Relaxed surfaces of Cu2ZnGeS4 (I-4)

Miller indices refer to the conventional cell with roughly a = 5.3 Å, c = 10.4 Å. A slab's termination, or an adsorbate's site, needn't be the most stable one. Unless it was free, the lattice is the bulk crystal's, which may come from another functional.

A (100) slab (8 Cu, 4 Ge, 16 S and 4 Zn atoms), relaxed in r2SCAN+rVV10:
32
Lattice="5.2762 0 0 0 10.4256 0 0 0 24.6546" pbc="T T F"
S 1.553 1.385 6.883
S 3.782 9.018 6.855
Ge 2.68 10.368 8.086
Zn 0.231 2.006 8.49
Cu 5.033 8.346 8.481
Cu 2.675 5.165 9.249
S 4.18 6.597 9.621
S 1.387 9.222 9.619
S 3.809 1.239 9.668
S 1.088 3.856 9.685
Cu 5.268 0.028 10.928
Cu 2.581 2.666 10.945
Zn 2.657 7.844 10.925
Ge 5.247 5.234 11.095
S 1.304 1.313 12.319
S 3.898 3.918 12.316
S 1.334 6.526 12.336
S 4.017 9.131 12.338
Ge 2.667 0.022 13.559
Zn 5.257 2.632 13.73
Cu 2.646 5.241 13.727
Cu 0.057 7.879 13.709
S 3.734 1.384 15.033
S 1.251 4.009 15.036
S 4.105 6.452 14.987
S 1.55 9.069 14.969
Cu 5.239 10.378 15.406
Cu 2.881 3.133 16.174
Zn 2.408 7.219 16.165
Ge 5.235 5.155 16.569
S 4.132 3.805 17.8
S 1.085 6.598 17.772

A (100) slab (12 Cu, 6 Ge, 24 S and 6 Zn atoms), relaxed in r2SCAN+rVV10 with the first 20 atoms held:
48
Lattice="5.2762 0 0 0 10.4256 0 0 0 29.9308" pbc="T T F"
S 1.368 1.275 12.346
S 3.976 3.938 12.279
S 1.27 6.488 12.308
S 3.938 9.15 12.376
Ge 2.638 0 13.646
Zn 0 2.606 13.646
Cu 2.638 5.213 13.646
Cu 0 7.819 13.646
S 3.908 1.275 14.947
S 1.338 9.15 14.917
S 1.3 3.938 15.014
S 4.006 6.488 14.984
Cu 0 0 16.284
Cu 2.638 2.606 16.284
Ge 0 5.213 16.284
Zn 2.638 7.819 16.284
S 1.368 1.275 17.622
S 3.976 3.938 17.555
S 1.27 6.488 17.585
S 3.938 9.15 17.652
S 1.566 1.37 6.879
S 3.78 9.021 6.853
Ge 2.678 10.355 8.101
Zn 0.218 1.976 8.466
Cu 5.031 8.344 8.474
Cu 2.672 5.158 9.202
S 4.15 6.608 9.6
S 1.371 9.216 9.63
S 3.822 1.22 9.679
S 1.12 3.816 9.659
Cu 5.263 0.013 10.981
Cu 2.613 2.658 10.963
Ge 5.261 5.225 11.002
Zn 2.627 7.843 10.955
Ge 2.653 0.013 18.929
Cu 2.651 5.226 18.949
Zn 0.011 2.63 18.976
Cu 0.025 7.87 18.967
S 3.764 1.395 20.331
S 1.267 4.003 20.301
S 4.093 6.433 20.252
S 1.518 9.029 20.272
Cu 5.242 10.37 20.729
Cu 2.883 3.131 21.456
Zn 2.42 7.189 21.465
Ge 5.236 5.142 21.83
S 4.135 3.808 23.078
S 1.072 6.583 23.051
